Relaxed structures: Fm-3m Pt(111) on R-3m Sb2Te2Se(0001)

9 cells of Pt(111) on 4 of Sb2Te2Se(0001), with [01-1] along [1-210]; the film is strained by +0.6% and +0.6% in the plane and −0.6% along its normal. The learned potential PET-MAD placed the film on the substrate, for up to three pairs of terminations. DFT then relaxed up to 6 Å on each side of the interface, with the rest of the substrate held and the rest of the film rigid, and the same atoms of each slab alone.

The interface (Pt54Sb24Se12Te24), relaxed in r2SCAN+rVV10:
114
Lattice="8.3982 0 0 -4.1991 7.273 0 0 0 56" pbc="T T F"
Te -2.095 3.635 7.484
Te 2.104 3.635 7.484
Te -4.194 7.272 7.484
Te 0.005 7.272 7.484
Sb 2.103 1.214 9.207
Sb 6.302 1.214 9.207
Sb 0.004 4.85 9.207
Sb 4.203 4.85 9.207
Se 0.006 2.427 11.004
Se 4.205 2.427 11.004
Se -2.094 6.063 11.004
Se 2.105 6.063 11.004
Sb 0 0 12.797
Sb 4.199 0 12.797
Sb -2.1 3.636 12.797
Sb 2.099 3.636 12.797
Te 2.099 1.212 14.532
Te 6.299 1.212 14.532
Te 0 4.849 14.532
Te 4.199 4.849 14.532
Te 0 2.424 17.641
Te 4.199 2.424 17.641
Te -2.1 6.061 17.641
Te 2.099 6.061 17.641
Sb 0 0 19.375
Sb 4.199 0 19.375
Sb -2.099 3.636 19.375
Sb 2.099 3.636 19.375
Se 2.099 1.212 21.156
Se 6.299 1.212 21.156
Se 0 4.849 21.156
Se 4.199 4.849 21.156
Sb 0 2.424 22.938
Sb 4.199 2.424 22.938
Sb -2.1 6.061 22.938
Sb 2.099 6.061 22.938
Te 0 0 24.672
Te 4.199 0 24.672
Te -2.099 3.636 24.672
Te 2.099 3.636 24.672
Te 2.099 1.212 27.781
Te 6.299 1.212 27.781
Te 0 4.849 27.781
Te 4.199 4.849 27.781
Sb 0 2.424 29.516
Sb 4.199 2.424 29.516
Sb -2.1 6.061 29.516
Sb 2.099 6.061 29.516
Se 6.27 3.651 31.239
Se 4.196 0.001 31.316
Se 2.09 3.675 31.332
Se 4.159 7.261 31.333
Sb 6.285 1.247 33.016
Sb -0.041 4.834 33.021
Sb 4.191 4.847 33.036
Sb 2.068 1.226 33.47
Te 2.051 6.085 34.675
Te -0.13 2.493 35.023
Te 4.243 2.476 35.015
Te -2.128 5.991 35.014
Pt 6.294 3.628 37.245
Pt 2.088 6.058 37.224
Pt 4.878 1.192 37.262
Pt 7.695 1.189 37.266
Pt 0.709 3.635 37.267
Pt 3.467 3.636 37.271
Pt -0.702 6.074 37.262
Pt 4.874 6.073 37.271
Pt 2.084 1.21 37.359
Pt 2.107 4.428 39.537
Pt 0.707 6.853 39.531
Pt 3.507 6.852 39.537
Pt 0.7 2.008 39.601
Pt 3.512 2.004 39.602
Pt 6.305 2.006 39.554
Pt -0.695 4.428 39.554
Pt 4.913 4.424 39.556
Pt -2.09 6.848 39.602
Pt 0.69 0.387 41.814
Pt 3.506 0.387 41.813
Pt 6.301 0.384 41.778
Pt -0.706 2.819 41.801
Pt 2.098 2.825 41.814
Pt 4.901 2.817 41.802
Pt -2.1 5.237 41.802
Pt 0.707 5.241 41.778
Pt 3.499 5.239 41.787
Pt 2.058 1.223 44.024
Pt 4.857 1.223 44.024
Pt 7.657 1.223 44.024
Pt 0.658 3.647 44.024
Pt 3.458 3.647 44.024
Pt 6.257 3.647 44.024
Pt -0.741 6.071 44.024
Pt 2.058 6.071 44.024
Pt 4.858 6.071 44.024
Pt 0.658 2.032 46.257
Pt 3.458 2.032 46.257
Pt 6.257 2.032 46.257
Pt -0.741 4.457 46.257
Pt 2.058 4.457 46.257
Pt 4.857 4.457 46.257
Pt -2.141 6.881 46.257
Pt 0.658 6.881 46.257
Pt 3.458 6.881 46.257
Pt 0.655 0.419 48.529
Pt 3.455 0.419 48.529
Pt 6.254 0.419 48.529
Pt -0.744 2.844 48.529
Pt 2.055 2.844 48.529
Pt 4.854 2.844 48.529
Pt -2.144 5.268 48.529
Pt 0.655 5.268 48.529
Pt 3.455 5.268 48.529

The strained slab of Fm-3m Pt(111) alone (Pt54), relaxed in r2SCAN+rVV10:
54
Lattice="8.3982 0 0 -4.1991 7.273 0 0 0 25.6" pbc="T T F"
Pt -0.572 1.124 7.196
Pt 2.227 1.124 7.196
Pt 5.027 1.124 7.196
Pt -1.972 3.548 7.196
Pt 0.828 3.548 7.196
Pt 3.627 3.548 7.196
Pt -3.372 5.972 7.196
Pt -0.572 5.972 7.196
Pt 2.227 5.972 7.196
Pt 0.796 1.949 9.469
Pt 3.595 1.949 9.469
Pt 6.395 1.949 9.469
Pt -0.604 4.373 9.469
Pt 2.196 4.373 9.469
Pt 4.995 4.373 9.469
Pt -2.003 6.797 9.469
Pt 0.796 6.797 9.469
Pt 3.595 6.797 9.469
Pt 0.76 0.352 11.69
Pt 3.559 0.352 11.69
Pt 6.359 0.352 11.69
Pt -0.64 2.777 11.69
Pt 2.16 2.777 11.69
Pt 4.959 2.777 11.69
Pt -2.039 5.201 11.69
Pt 0.76 5.201 11.69
Pt 3.559 5.201 11.69
Pt 2.104 1.192 13.915
Pt 4.904 1.192 13.915
Pt 7.703 1.192 13.915
Pt 0.705 3.617 13.915
Pt 3.504 3.617 13.915
Pt 6.304 3.617 13.915
Pt -0.695 6.041 13.915
Pt 2.105 6.041 13.915
Pt 4.904 6.041 13.915
Pt 0.705 2.002 16.148
Pt 3.504 2.002 16.148
Pt 6.303 2.002 16.148
Pt -0.695 4.426 16.148
Pt 2.104 4.426 16.148
Pt 4.904 4.426 16.148
Pt -2.095 6.85 16.148
Pt 0.705 6.85 16.148
Pt 3.504 6.85 16.148
Pt 0.702 0.389 18.421
Pt 3.501 0.389 18.421
Pt 6.301 0.389 18.421
Pt -0.698 2.813 18.421
Pt 2.101 2.813 18.421
Pt 4.901 2.813 18.421
Pt -2.098 5.237 18.421
Pt 0.702 5.237 18.421
Pt 3.501 5.237 18.421
